Relaxed point defects in BiSb3Te6 (R3m)

Each is one defect in a periodic cell, named by the atoms that it adds and removes. Nearby atoms may have rearranged, and its site needn't be the most stable one. Unless it was free, the lattice is the bulk crystal's, which may come from another functional.

Ti in place of one Sb atom (Bi7Sb20Te42Ti, charge -1, atomic moments summing to 1.4 μB), relaxed in HSE06:
70
Lattice="-8.6208 -7.4658 0 2.1552 -11.1987 0 0 -2.4886 20.7558" pbc="T T T"
Te -6.493 -13.686 1.675
Te -2.179 -13.682 1.68
Te -4.333 -9.957 1.689
Te -0.024 -9.955 1.681
Te -6.491 -6.221 1.682
Te -2.179 -6.221 1.684
Te -0.022 -2.486 1.684
Te -4.293 -12.455 4.81
Te -2.153 -8.706 4.795
Te -4.295 -4.977 4.789
Te 0.017 -4.982 4.803
Te -6.596 -8.608 4.925
Te -6.454 -16.388 4.953
Te 0.141 -12.357 4.953
Sb -4.323 -14.978 6.429
Sb -6.485 -11.167 6.421
Sb -2.142 -11.207 6.431
Sb -4.341 -7.464 6.424
Sb 0.003 -7.485 6.449
Sb -2.16 -3.685 6.422
Ti -6.458 -18.672 6.622
Te -4.425 -17.494 8.308
Te 0.1 -10.017 8.319
Te -0.005 -2.344 8.291
Te -6.465 -13.689 8.369
Te -2.163 -13.691 8.371
Te -4.319 -9.947 8.39
Te -2.143 -6.235 8.382
Sb -6.433 -16.201 10.289
Sb -4.309 -12.447 10.295
Sb -0.012 -12.437 10.305
Sb -6.46 -8.722 10.299
Sb -2.178 -8.699 10.289
Sb -4.266 -4.951 10.323
Sb 0.034 -5.043 10.297
Te -2.164 -11.205 11.949
Te -4.314 -7.469 11.941
Te -0.014 -7.44 11.931
Te -2.192 -3.748 11.945
Te -6.506 -18.669 11.966
Te -4.335 -14.936 11.95
Te -6.489 -11.198 11.961
Te -4.286 -17.425 15.036
Te -6.445 -13.686 15.041
Te -2.136 -13.69 15.041
Te -4.284 -9.962 15.038
Te 0.02 -9.956 15.045
Te -2.132 -6.225 15.038
Te 0.022 -2.488 15.043
Sb -6.46 -16.172 16.694
Sb -2.15 -16.173 16.689
Sb -4.308 -12.44 16.687
Sb 0.004 -12.442 16.692
Sb -6.451 -8.704 16.687
Sb -2.147 -8.709 16.691
Sb 0.003 -4.973 16.686
Te -6.468 -18.66 18.626
Te -4.318 -14.932 18.627
Te -0.012 -14.928 18.629
Te -6.472 -11.196 18.626
Te -2.163 -11.189 18.627
Te -4.317 -7.464 18.631
Te -0.007 -7.464 18.628
Bi -4.31 -17.431 20.699
Bi -6.465 -13.698 20.7
Bi -2.16 -13.697 20.693
Bi -4.317 -9.968 20.693
Bi -0.004 -9.97 20.689
Bi -2.155 -6.233 20.695
Bi -0.002 -2.5 20.689
